Relaxed point defects in SnPO4F (C2/c)

Each is one defect in a periodic cell, named by the atoms that it adds and removes. Nearby atoms may have rearranged, and its site needn't be the most stable one. Unless it was free, the lattice is the bulk crystal's, which may come from another functional.

Sn in place of one O atom (F10O39P10Sn11, charge -2), loosely relaxed in r2SCAN:
70
Lattice="6.8033 3.9579 6.6676 7.1545 3.9579 -6.6312 -3.3138 7.9158 -6.6585" pbc="T T T"
Sn 5.295 11.457 -9.808
O 2.129 9.554 -8.99
F 4.466 10.594 -7.945
O 0.073 9.65 -7.59
O 7.12 9.657 -7.629
O 5.09 7.653 -7.374
Sn 7.091 7.844 -6.66
Sn 0.283 7.865 -6.724
Sn 3.657 11.837 -6.615
O 5.547 12.28 -6.073
O 5.515 4.563 -6.017
O 2.057 8.434 -5.955
O 0.424 6.119 -5.791
O 3.734 10.222 -5.427
F -0.599 8.636 -5.117
P 9.915 9.374 -5.097
P 6.26 13.183 -5.076
F 9.69 12.763 -5.043
F 2.835 4.8 -4.922
P 2.672 9.288 -4.85
F 6.106 8.889 -4.836
P 6.135 5.058 -4.641
O -1.789 5.86 -4.519
Sn 8.525 6.412 -4.466
O 8.719 10.139 -4.462
O 0.075 4.261 -4.21
O 5.116 6.201 -4.205
O 1.59 10.156 -4.171
O 10.52 8.523 -3.951
O 6.967 12.299 -4.048
O 3.34 8.386 -3.821
O 6.16 3.939 -3.629
Sn 1.856 3.904 -3.357
Sn 8.802 11.855 -3.43
Sn 5.252 7.956 -3.312
O 10.613 11.363 -2.799
O 3.679 3.401 -2.713
O 0.332 7.407 -2.743
O 3.676 11.528 -2.624
O 7.08 7.56 -2.476
O 2.057 5.631 -2.405
O 5.39 9.723 -2.358
O 12.423 9.738 -2.268
O 8.966 6.014 -2.181
F 0.909 3.025 -1.86
P 4.428 2.588 -1.681
P 1.024 6.551 -1.717
F 4.361 7.101 -1.68
P 11.301 10.611 -1.66
F 7.903 11.018 -1.748
F 11.383 7.188 -1.622
P 4.402 10.626 -1.631
P 7.864 6.722 -1.429
O 10.254 9.702 -0.981
O 3.348 9.789 -0.889
O 6.857 5.747 -0.792
O 5.146 3.492 -0.68
O 1.772 7.418 -0.684
O 5.179 11.488 -0.651
O 8.5 7.63 -0.368
Sn 3.566 8.001 -0.021
Sn 10.477 7.987 0.048
O 5.551 8.325 0.296
O 2.302 4.593 0.382
O 10.614 6.143 0.871
O 3.861 6.418 1.131
P 6.168 9.119 1.459
F 6.062 4.79 1.69
O 8.538 6.126 2.295
Sn 5.157 4.043 3.373

Sn in place of one O atom (F10O39P10Sn11, charge -4), loosely relaxed in r2SCAN:
70
Lattice="6.8033 3.9579 6.6676 7.1545 3.9579 -6.6312 -3.3138 7.9158 -6.6585" pbc="T T T"
Sn 2.804 11.074 -9.943
Sn 5.492 11.831 -9.731
P 4.677 6.654 -8.381
O 1.949 9.819 -8.033
F 5.038 10.542 -8.038
O 7.27 9.58 -7.677
O 5.382 7.52 -7.327
Sn 7.21 7.899 -6.628
Sn 0.17 7.843 -6.544
O 5.304 12.572 -6.339
O 5.505 4.499 -6.114
O 9.015 8.362 -5.909
O 1.982 8.283 -5.775
O 0.422 6.034 -5.707
O 7.342 6.148 -5.696
O 3.668 10.2 -5.659
F 9.865 12.815 -5.305
P 6.105 13.169 -5.213
F 6.226 8.866 -5.102
P 6.241 5.291 -4.978
F 2.894 4.705 -4.949
F -0.669 8.602 -4.88
P 2.746 9.274 -4.905
P 9.748 9.281 -4.928
O -1.711 6.022 -4.387
O 5.186 6.326 -4.418
O 6.721 12.109 -4.349
O 8.715 10.145 -4.236
O 1.707 10.09 -4.104
O 0.015 4.274 -4.022
O 3.558 8.439 -3.91
O 10.503 8.426 -3.908
Sn 1.859 3.882 -3.368
Sn 5.447 8.009 -3.394
Sn 8.733 12.073 -3.375
O 7.376 7.706 -2.93
O 10.852 11.451 -2.777
O 0.298 7.46 -2.708
O 3.774 11.507 -2.65
O 2.078 5.712 -2.579
O 3.543 3.337 -2.425
O 5.559 9.754 -2.428
O 9.058 5.943 -2.329
P 1.068 6.549 -1.775
P 7.951 6.832 -1.768
F 4.472 7.103 -1.793
F 0.911 3.135 -1.702
F 11.485 7.169 -1.681
P 4.46 10.543 -1.695
F 7.806 11.078 -1.535
O 3.415 9.573 -1.151
P 4.01 2.707 -1.055
O 6.787 6.133 -1.137
O 10.401 9.781 -0.987
O 1.817 7.397 -0.772
O 8.61 7.782 -0.733
O 2.924 1.701 -0.643
O 5.109 11.276 -0.537
Sn 6.757 3.924 -0.393
Sn 3.635 7.869 -0.087
Sn 10.48 7.976 -0.092
O 4.307 3.758 -0.043
O 5.507 8.247 0.519
O 10.53 6.186 0.853
O 3.641 6.181 0.97
P 6.13 9.13 1.613
F 6.127 4.818 1.656
O 8.487 6.157 2.296
Sn 5.241 4.027 3.252
O 5.395 5.704 4.327

Sn in place of one O atom (F10O39P10Sn11, charge +3, atomic moments summing to 0.8 μB), loosely relaxed in r2SCAN:
70
Lattice="6.8033 3.9579 6.6676 7.1545 3.9579 -6.6312 -3.3138 7.9158 -6.6585" pbc="T T T"
Sn 3.094 10.84 -11.115
O 5.351 10.089 -10.872
Sn 5.639 12.029 -9.854
O 2.099 9.748 -9.287
F 4.608 11.046 -8.239
O 0.087 9.577 -7.762
O 7.047 9.736 -7.584
O 4.984 7.028 -6.871
Sn 0.199 7.964 -6.551
Sn 7.49 8.127 -6.571
Sn 3.682 11.858 -6.603
O 5.269 4.586 -6.159
O 2.071 8.419 -6.003
O 5.523 12.434 -6.037
O 7.112 6.278 -5.92
P 5.608 6.009 -5.77
O 0.343 6.229 -5.562
O 3.866 10.135 -5.614
F 2.752 4.729 -5.028
P -0.701 5.282 -4.966
F 6.322 8.765 -5.004
F -0.658 8.889 -4.961
P 2.769 9.284 -4.953
P 9.915 9.246 -4.886
F 9.796 12.576 -4.856
P 6.253 13.17 -4.929
O 5.115 6.333 -4.396
O 8.759 10.046 -4.253
O 1.725 10.154 -4.248
O 6.962 12.177 -4.018
O -0.014 4.383 -3.946
O 3.454 8.395 -3.915
O 10.545 8.371 -3.832
Sn 1.852 3.991 -3.341
Sn 5.305 8.054 -3.302
Sn 8.716 11.728 -3.207
O 3.714 3.628 -2.627
O 7.091 7.491 -2.646
O 0.292 7.603 -2.585
O 3.676 11.504 -2.45
O 1.984 5.752 -2.396
O 10.569 11.537 -2.367
O 12.335 9.715 -2.261
O 8.953 5.889 -2.23
O 5.411 9.721 -2.22
P 4.4 2.644 -1.691
F 4.424 7.099 -1.699
F 0.937 3.239 -1.635
P 1 6.644 -1.646
P 7.736 6.594 -1.597
F 11.386 7.035 -1.595
P 11.155 10.386 -1.586
F 7.833 11.013 -1.563
P 4.402 10.597 -1.468
O 6.708 5.594 -1.063
O 10.045 9.45 -1.142
O 3.365 9.73 -0.697
O 5.188 3.361 -0.625
O 1.747 7.415 -0.561
O 8.303 7.421 -0.43
O 5.131 11.458 -0.444
Sn 10.222 7.756 -0.085
Sn 3.619 7.846 -0.009
O 5.43 8.395 0.625
O 2.164 4.375 0.66
O 3.803 6.204 1.107
O 10.671 6.172 1.079
F 6.125 4.746 1.743
O 8.585 6.123 2.514
Sn 5.221 3.947 3.417

Sn in place of one O atom (F10O39P10Sn11, charge -1, atomic moments summing to 0.9 μB), loosely relaxed in r2SCAN:
70
Lattice="6.8033 3.9579 6.6676 7.1545 3.9579 -6.6312 -3.3138 7.9158 -6.6585" pbc="T T T"
Sn 5.33 11.567 -9.841
O 2.124 9.575 -8.995
F 4.532 10.787 -8.076
O 0.057 9.672 -7.591
O 7.073 9.686 -7.626
O 5.071 7.651 -7.356
Sn 0.264 7.87 -6.728
Sn 7.04 7.871 -6.724
Sn 3.648 11.851 -6.587
O 5.536 12.289 -6.056
O 2.038 8.426 -5.972
O 5.543 4.479 -5.949
O 0.406 6.153 -5.736
O 3.763 10.175 -5.506
F -0.683 8.631 -5.115
P 9.929 9.387 -5.096
P 6.257 13.179 -5.051
F 2.814 4.789 -4.953
F 9.7 12.781 -5.015
P 2.691 9.273 -4.886
F 6.115 8.792 -4.841
P 6.23 5.086 -4.672
Sn 8.535 6.555 -4.612
O 8.724 10.145 -4.469
O -1.78 5.933 -4.408
O 0.056 4.277 -4.178
O 1.631 10.161 -4.199
O 5.147 6.087 -4.104
O 6.951 12.291 -4.019
O 3.361 8.361 -3.865
O 10.535 8.541 -3.946
O 6.485 3.97 -3.628
Sn 1.861 3.931 -3.354
Sn 8.795 11.855 -3.417
Sn 5.247 7.906 -3.295
O 10.597 11.33 -2.772
O 3.708 3.455 -2.706
O 0.221 7.47 -2.698
O 3.703 11.505 -2.664
O 7.115 7.483 -2.528
O 1.987 5.702 -2.449
O 5.396 9.676 -2.351
O 8.85 5.737 -2.218
O 12.425 9.716 -2.218
F 0.909 3.058 -1.85
P 4.425 2.604 -1.673
P 0.971 6.588 -1.706
F 4.348 7.104 -1.652
P 4.409 10.605 -1.653
F 7.903 11.016 -1.735
F 11.356 7.156 -1.641
P 11.288 10.586 -1.636
P 7.847 6.615 -1.473
O 10.266 9.675 -0.929
O 3.325 9.797 -0.916
O 6.794 5.751 -0.769
O 5.153 3.486 -0.664
O 1.727 7.453 -0.691
O 5.175 11.474 -0.668
O 8.58 7.519 -0.485
Sn 3.532 8.026 -0.017
Sn 10.504 7.945 0.058
O 2.311 4.589 0.393
O 5.49 8.411 0.364
O 10.634 6.117 0.899
O 3.858 6.441 1.125
P 6.149 9.163 1.52
F 6.072 4.797 1.712
O 8.548 6.149 2.305
Sn 5.171 4.034 3.382

Sn in place of one P atom (F10O40P9Sn11, charge -1), loosely relaxed in r2SCAN:
70
Lattice="6.8033 3.9579 6.6676 7.1545 3.9579 -6.6312 -3.3138 7.9158 -6.6585" pbc="T T T"
Sn 5.52 11.775 -9.854
O 2.17 9.675 -8.944
P 4.599 6.591 -8.297
F 4.733 10.959 -8.112
O 0.053 9.71 -7.567
O 7.066 9.662 -7.643
O 5.366 7.395 -7.254
Sn 0.149 7.94 -6.632
Sn 7.227 7.953 -6.63
Sn 3.67 11.843 -6.613
O 1.992 8.319 -5.936
O 5.483 12.183 -5.845
O 0.336 6.165 -5.73
O 7.644 6.297 -5.722
O 3.748 10.073 -5.695
F 2.776 4.671 -5.059
Sn 6.227 5.189 -4.987
F 6.238 8.764 -4.977
P 2.667 9.275 -4.957
P 9.761 9.338 -4.968
F -0.771 8.633 -4.943
F 9.726 12.737 -4.942
P 6.231 13.153 -4.944
O 1.588 10.208 -4.396
O 4.819 6.308 -4.259
O -1.703 6.073 -4.229
O 8.695 10.168 -4.227
O 0.067 4.335 -4.074
O 10.419 8.387 -3.984
O 7.013 12.353 -3.906
O 3.327 8.529 -3.813
O 6.942 4.085 -3.583
Sn 1.893 3.963 -3.36
Sn 5.224 7.96 -3.334
Sn 8.856 11.903 -3.261
O 3.727 3.506 -2.682
O 7.068 7.351 -2.71
O 0.249 7.514 -2.653
O 3.639 11.428 -2.68
O 10.704 11.513 -2.595
O 2.004 5.743 -2.443
O 5.437 9.696 -2.362
O 8.914 5.676 -2.307
F 11.225 6.995 -1.846
F 0.962 3.21 -1.72
P 0.975 6.588 -1.68
P 7.84 6.558 -1.665
P 4.384 10.573 -1.661
P 4.423 2.649 -1.628
F 4.39 7.156 -1.601
F 7.893 11.106 -1.621
O 10.324 9.669 -0.992
O 3.351 9.714 -0.919
O 6.858 5.708 -0.844
O 8.543 7.542 -0.723
O 5.12 11.475 -0.671
O 5.129 3.557 -0.629
O 1.692 7.442 -0.64
Sn 10.414 7.826 -0.123
Sn 3.509 7.973 0.034
O 12.304 8.073 0.259
O 1.933 4.629 0.534
O 5.382 8.393 0.605
O 10.513 6.068 0.877
O 3.7 6.292 1.085
P 6.123 9.219 1.647
F 6.067 4.77 1.68
O 8.523 6.129 2.429
Sn 5.11 3.977 3.311
O 5.263 5.741 4.216

F in place of one O atom (F25O95P24Sn24, charge +1), relaxed in r2SCAN:
168
Lattice="-0.3512 0 13.2988 -10.2927 7.9158 -6.6767 -10.2927 -7.9158 -6.6767" pbc="T T T"
F -18.058 0.795 -11.672
Sn -18.707 -0.036 -9.932
O -16.886 -0.423 -9.343
O -15.22 -2.244 -9.011
F -16.365 3.145 -8.369
P -16.245 -1.357 -8.304
P -12.864 2.642 -8.339
O -17.36 -2.189 -7.656
O -13.896 1.764 -7.613
O -12.123 -4.431 -7.313
O -15.565 -0.482 -7.269
O -12.134 3.53 -7.334
Sn -13.726 0.012 -6.655
Sn -10.294 3.969 -6.674
O -18.92 0.447 -6.069
O -15.414 -3.502 -6.036
O -11.886 0.446 -6.027
O -17.146 2.189 -5.775
O -10.194 -5.717 -5.739
O -13.62 -1.762 -5.715
O -10.141 2.217 -5.72
P -11.312 -6.508 -5.117
P -18.188 1.324 -5.05
F -11.218 -3.184 -5.024
P -14.687 -2.623 -5.022
P -7.724 -2.632 -5.004
F -14.669 0.814 -5.01
P -11.183 1.34 -5.009
F -11.202 4.777 -5.01
P -7.712 5.307 -4.978
O -12.262 -5.727 -4.253
O -15.726 -1.753 -4.302
O -8.768 -1.762 -4.29
O -12.24 2.205 -4.308
O -8.758 6.203 -4.245
F -10.518 -7.461 -4.083
O -13.974 -3.529 -4.014
O -6.991 -3.518 -4.002
O -17.46 0.434 -4.05
O -10.472 0.455 -3.993
O -13.961 4.397 -4.025
O -6.976 4.45 -3.956
Sn -15.614 0.015 -3.371
Sn -12.12 3.96 -3.352
Sn -12.139 -3.899 -3.334
Sn -8.635 0.008 -3.346
Sn -5.127 3.941 -3.325
O -10.299 -4.404 -2.728
O -6.796 -0.451 -2.709
O -13.776 -0.415 -2.688
O -10.272 3.531 -2.697
O -8.548 -6.152 -2.498
O -11.99 -2.15 -2.4
O -5.026 -2.199 -2.388
O -15.503 1.772 -2.42
O -8.498 1.774 -2.407
O -11.991 5.731 -2.419
P -9.572 -5.285 -1.719
F -13.027 -4.739 -1.692
P -13.044 -1.288 -1.676
P -6.088 -1.336 -1.693
F -16.537 -0.791 -1.712
F -9.548 -0.784 -1.681
F -2.578 -0.809 -1.672
P -9.538 2.648 -1.689
P -16.538 2.653 -1.704
F -13.044 3.163 -1.7
F -6.047 3.151 -1.668
F -9.564 7.161 -1.744
O -10.599 -6.177 -1.018
O -14.076 -2.179 -0.967
O -7.131 -2.213 -0.985
O -17.583 1.786 -0.977
O -10.577 1.781 -0.962
O -3.604 1.75 -0.935
O -8.812 -4.43 -0.726
O -19.294 -0.428 -0.705
O -12.316 -0.405 -0.671
O -5.389 -0.441 -0.67
O -15.806 3.537 -0.701
O -8.806 3.544 -0.692
Sn -17.446 0.015 -0.064
Sn -6.976 -3.964 -0.032
Sn -13.958 -3.945 -0.025
Sn -10.462 0.017 -0.02
Sn -3.55 -0.035 -0.041
Sn -13.958 3.961 -0.039
Sn -6.968 3.957 -0.011
O -12.114 -3.513 0.629
O -5.139 -3.522 0.641
O -15.613 0.44 0.622
O -8.616 0.441 0.64
O -12.11 4.389 0.62
O -1.678 0.418 0.657
O -10.346 -1.754 0.913
O -3.366 -1.77 0.92
O -17.331 -1.724 0.927
O -13.843 2.2 0.905
O -6.841 2.195 0.928
O -10.336 6.146 0.893
F -11.384 -7.105 1.633
F -14.88 -3.154 1.638
F -7.905 -3.163 1.615
P -11.386 -2.624 1.635
P -4.408 -2.642 1.649
F -11.384 0.82 1.634
F -4.39 0.789 1.643
P -14.878 1.325 1.626
P -7.886 1.324 1.646
F -7.882 4.767 1.642
P -11.375 5.273 1.622
O -8.935 -5.719 2.345
O -15.926 2.191 2.346
O -12.415 6.151 2.337
O -12.425 -1.753 2.357
O -5.442 -1.762 2.367
O -8.926 2.2 2.363
O -10.658 -3.515 2.64
O -14.147 0.441 2.631
O -10.64 4.4 2.632
O -7.158 0.439 2.653
Sn -8.811 -3.951 3.284
Sn -12.298 0.017 3.29
Sn -5.319 0 3.314
Sn -8.799 3.961 3.304
O -13.92 -4.423 3.947
O -10.444 -0.415 3.934
O -10.45 7.476 3.95
O -6.976 -4.385 3.961
O -3.466 -0.436 3.959
O -13.952 3.524 3.956
O -6.954 3.525 3.96
O -8.688 -2.189 4.233
O -12.173 1.776 4.236
O -5.182 1.767 4.249
O -12.156 -6.18 4.259
O -8.677 5.723 4.252
P -9.72 -1.298 4.941
P -13.203 -5.303 4.959
F -9.731 -4.75 4.957
P -2.747 -1.319 4.976
F -13.197 -0.783 4.962
F -6.226 -0.799 4.975
P -6.225 2.64 4.967
F -9.708 3.178 4.978
P -9.722 6.596 4.96
O -10.777 -2.161 5.661
O -3.785 -2.189 5.695
O -7.264 1.77 5.691
O -10.765 5.733 5.688
O -8.99 -0.424 5.953
O -2.019 -0.426 5.978
O -5.498 3.531 5.972
Sn -10.634 -3.911 6.592
Sn -7.149 0.004 6.629
Sn -0.186 0.002 6.66
O -8.808 -3.533 7.296
O -5.305 0.432 7.301
O -8.817 4.434 7.336
O -7.04 -1.766 7.563
O -3.541 2.201 7.582
F -4.577 -3.153 8.3
F -8.072 0.799 8.286
P -4.578 1.323 8.301
O -5.626 2.195 9.018
O -3.846 0.448 9.315
Sn -5.495 -3.956 9.954
Sn -2.004 -0.012 9.964
